Relaxed crystal structures

Li5VO4F (Cm), relaxed in r2SCAN:
{"group": "Cm", "cell": {"a": 9.251, "b": 3.948, "c": 5.706, "beta": 107.75}, "sites": [["Li", "2a", 0, 0, 0], ["Li", "2a", 0.0253, 0, 0.4559], ["Li", "2a", 0.3164, 0, 0.6338], ["Li", "2a", 0.6223, 0, 0.8087], ["Li", "2a", 0.6471, 0, 0.2577], ["V", "2a", 0.3066, 0, 0.0966], ["O", "2a", 0.1555, 0, 0.7987], ["O", "2a", 0.1847, 0, 0.3027], ["O", "2a", 0.4645, 0, 0.9653], ["O", "2a", 0.8185, 0, 0.1221], ["F", "2a", 0.4914, 0, 0.4632]]}

LiVOF (P4/mmm), relaxed in r2SCAN:
{"group": "P4/mmm", "cell": {"a": 2.987, "c": 4.231}, "sites": [["V", "1a", 0, 0, 0], ["O", "1c", 0.5, 0.5, 0], ["F", "1b", 0, 0, 0.5], ["Li", "1d", 0.5, 0.5, 0.5]]}

Li2FeVO4 (Cm), relaxed in r2SCAN:
{"group": "Cm", "cell": {"a": 9.315, "b": 3.963, "c": 4.126, "beta": 114.47}, "sites": [["Li", "2a", 0, 0, 0], ["Li", "2a", 0.2776, 0, 0.7988], ["Fe", "2a", 0.5233, 0, 0.51], ["V", "2a", 0.7523, 0, 0.281], ["O", "2a", 0.2691, 0, 0.2926], ["O", "2a", 0.5265, 0, 0.026], ["O", "2a", 0.7551, 0, 0.7764], ["O", "2a", 0.9874, 0, 0.4913]]}

Li2GaVO4 (I-4m2), relaxed in r2SCAN:
{"group": "I-4m2", "cell": {"a": 3.989, "c": 8.754}, "sites": [["Li", "2a", 0, 0, 0], ["Li", "2c", 0, 0.5, 0.25], ["Ga", "2b", 0, 0, 0.5], ["V", "2d", 0, 0.5, 0.75], ["O", "4e", 0, 0, 0.2715], ["O", "4f", 0, 0.5, 0.5155]]}

Li2FeVO4 (Cm), relaxed in r2SCAN:
{"group": "Cm", "cell": {"a": 9.377, "b": 3.965, "c": 4.077, "beta": 114.16}, "sites": [["Li", "2a", 0, 0, 0], ["Li", "2a", 0.2741, 0, 0.793], ["Fe", "2a", 0.5165, 0, 0.5048], ["V", "2a", 0.75, 0, 0.2769], ["O", "2a", 0.2639, 0, 0.2844], ["O", "2a", 0.5196, 0, 0.0192], ["O", "2a", 0.7501, 0, 0.7694], ["O", "2a", 0.9851, 0, 0.4886]]}

Li2NiVO4 (Cm), relaxed in r2SCAN:
{"group": "Cm", "cell": {"a": 9.174, "b": 4.057, "c": 4.057, "beta": 115.84}, "sites": [["Li", "2a", 0, 0, 0], ["Li", "2a", 0.25, 0, 0.76], ["Ni", "2a", 0.5, 0, 0.4965], ["V", "2a", 0.75, 0, 0.2717], ["O", "2a", 0.253, 0, 0.2624], ["O", "2a", 0.5265, 0, 0.0202], ["O", "2a", 0.747, 0, 0.7471], ["O", "2a", 0.9735, 0, 0.4692]]}

Li2FeVO4 (Pm), relaxed in r2SCAN:
{"group": "Pm", "cell": {"a": 5.513, "b": 3.2, "c": 4.951, "beta": 90}, "sites": [["Fe", "1a", 0, 0, 0], ["V", "1a", 0.3377, 0, 0.5043], ["Li", "1b", 0.5093, 0.5, -0.003], ["Li", "1b", 0.8365, 0.5, 0.4999], ["O", "1a", 0.0175, 0, 0.3845], ["O", "1a", 0.3289, 0, 0.8799], ["O", "1b", 0.4915, 0.5, 0.3981], ["O", "1b", 0.8485, 0.5, 0.8959]]}

Li3FeVO5 (Cm), relaxed in r2SCAN:
{"group": "Cm", "cell": {"a": 9.095, "b": 4.023, "c": 6.723, "beta": 135.97}, "sites": [["Fe", "2a", 0.004, 0, 0.012], ["V", "2a", 0.4079, 0, 0.6062], ["Li", "2a", 0.8093, 0, 0.2104], ["Li", "2a", 0.1944, 0, 0.7891], ["Li", "2a", 0.5902, 0, 0.3969], ["O", "2a", 0.9058, 0, 0.6233], ["O", "2a", 0.3024, 0, 0.2346], ["O", "2a", 0.1151, 0, 0.3964], ["O", "2a", 0.6816, 0, 0.7957], ["O", "2a", 0.4825, 0, -0.0306]]}
